Relaxed structures: Ag(001) on MoC(10−10) (tungsten carbide structure)

The metal film is strained to fit the substrate, and the learned potential PET-MAD placed it. DFT then relaxed the substrate's upper half and the film's two nearest planes, with the rest of the film rigid.

The strained film alone (36 Ag atoms), relaxed in r2SCAN+rVV10:
36
Lattice="-8.7179 0 0 2.906 -8.4446 0 0 0 27.6258" pbc="T T F"
Ag -3.993 -8.048 15.906
Ag -1.409 -7.069 15.893
Ag 1.178 -6.16 15.882
Ag -4.958 -5.235 15.908
Ag -2.374 -4.251 15.901
Ag 0.21 -3.338 15.887
Ag -5.924 -2.427 15.912
Ag -3.346 -1.436 15.902
Ag -0.757 -0.532 15.88
Ag 0.366 -8.007 17.934
Ag -5.77 -7.065 17.928
Ag -3.183 -6.144 17.925
Ag -0.602 -5.195 17.931
Ag -6.74 -4.252 17.929
Ag -4.151 -3.33 17.928
Ag -1.572 -2.374 17.937
Ag -7.708 -1.436 17.928
Ag -5.12 -0.512 17.926
Ag -3.993 -8.016 20.009
Ag -1.41 -7.078 20.009
Ag 1.173 -6.14 20.009
Ag -4.961 -5.202 20.009
Ag -2.378 -4.263 20.009
Ag 0.205 -3.325 20.009
Ag -5.93 -2.387 20.009
Ag -3.347 -1.448 20.009
Ag -0.764 -0.51 20.009
Ag 0.366 -8.016 22.047
Ag -5.769 -7.078 22.047
Ag -3.186 -6.14 22.047
Ag -0.602 -5.202 22.047
Ag -6.737 -4.263 22.047
Ag -4.154 -3.325 22.047
Ag -1.571 -2.387 22.047
Ag -7.706 -1.448 22.047
Ag -5.123 -0.51 22.047

The substrate's slab alone (36 C and 36 Mo atoms), relaxed in r2SCAN+rVV10:
72
Lattice="-8.7179 0 0 2.906 -8.4446 0 0 0 27.6258" pbc="T T F"
C -5.808 -8.444 5.5
C -2.901 -8.444 5.5
C 0.005 -8.444 5.5
C -5.808 -5.629 5.5
C -2.901 -5.629 5.5
C 0.005 -5.629 5.5
C -5.808 -2.814 5.5
C -2.901 -2.814 5.5
C 0.005 -2.814 5.5
Mo -4.354 -7.036 5.885
Mo -1.448 -7.036 5.885
Mo 1.458 -7.036 5.885
Mo -7.26 -4.221 5.885
Mo -4.354 -4.221 5.885
Mo -1.448 -4.221 5.885
Mo -7.26 -1.406 5.885
Mo -4.354 -1.406 5.885
Mo -1.448 -1.406 5.885
Mo -5.812 -5.63 8.004
Mo -2.906 -5.63 8.004
Mo 0 -5.63 8.004
Mo -5.812 -2.815 8.004
Mo -2.906 -2.815 8.004
Mo 0 -2.815 8.004
Mo -5.812 0 8.004
Mo -2.906 0 8.004
Mo 0 0 8.004
C -4.359 -7.037 8.832
C -1.453 -7.037 8.832
C 1.453 -7.037 8.832
C -4.359 -4.222 8.832
C -1.453 -4.222 8.832
C 1.453 -4.222 8.832
C -7.265 -1.407 8.832
C -4.359 -1.407 8.832
C -1.453 -1.407 8.832
Mo -4.359 -5.63 10.523
Mo -1.453 -5.63 10.523
Mo 1.453 -5.63 10.523
Mo -7.265 -2.815 10.523
Mo -4.359 -2.815 10.523
Mo -1.453 -2.815 10.523
Mo -7.265 -0.001 10.523
Mo -4.359 -0.001 10.523
Mo -1.453 -0.001 10.523
C -5.812 -7.038 11.349
C -2.906 -7.038 11.349
C 0 -7.038 11.349
C -5.812 -4.223 11.349
C -2.906 -4.223 11.349
C 0 -4.223 11.349
C -5.812 -1.408 11.349
C -2.906 -1.408 11.349
C 0 -1.408 11.349
Mo -5.812 -5.631 13.059
Mo -2.906 -5.631 13.059
Mo 0 -5.631 13.059
Mo -5.812 -2.816 13.059
Mo -2.906 -2.816 13.059
Mo 0 -2.816 13.059
Mo -5.812 -0.001 13.059
Mo -2.906 -0.001 13.059
Mo 0 -0.001 13.059
C -4.359 -7.038 13.657
C -1.453 -7.038 13.657
C 1.453 -7.038 13.657
C -4.359 -4.223 13.657
C -1.453 -4.223 13.657
C 1.453 -4.223 13.657
C -7.265 -1.408 13.657
C -4.359 -1.408 13.657
C -1.453 -1.408 13.657

The strained film alone (36 Ag atoms), relaxed in r2SCAN+rVV10:
36
Lattice="-8.7179 0 0 2.906 -8.4446 0 0 0 27.6258" pbc="T T F"
Ag -3.978 -8.036 15.874
Ag -1.394 -7.098 15.874
Ag 1.189 -6.159 15.874
Ag -4.946 -5.221 15.874
Ag -2.363 -4.283 15.874
Ag 0.22 -3.344 15.874
Ag -5.915 -2.406 15.874
Ag -3.332 -1.468 15.874
Ag -0.749 -0.529 15.874
Ag 0.383 -8.037 17.923
Ag -5.752 -7.098 17.923
Ag -3.169 -6.16 17.923
Ag -0.586 -5.222 17.923
Ag -6.721 -4.284 17.923
Ag -4.138 -3.345 17.923
Ag -1.555 -2.407 17.923
Ag -7.689 -1.469 17.923
Ag -5.106 -0.53 17.923
Ag -3.976 -8.037 20.02
Ag -1.393 -7.099 20.02
Ag 1.19 -6.16 20.02
Ag -4.945 -5.222 20.02
Ag -2.361 -4.284 20.02
Ag 0.222 -3.345 20.02
Ag -5.913 -2.407 20.02
Ag -3.33 -1.469 20.02
Ag -0.747 -0.531 20.02
Ag 0.383 -8.037 22.058
Ag -5.752 -7.099 22.058
Ag -3.169 -6.16 22.058
Ag -0.586 -5.222 22.058
Ag -6.72 -4.284 22.058
Ag -4.137 -3.345 22.058
Ag -1.554 -2.407 22.058
Ag -7.689 -1.469 22.058
Ag -5.106 -0.531 22.058
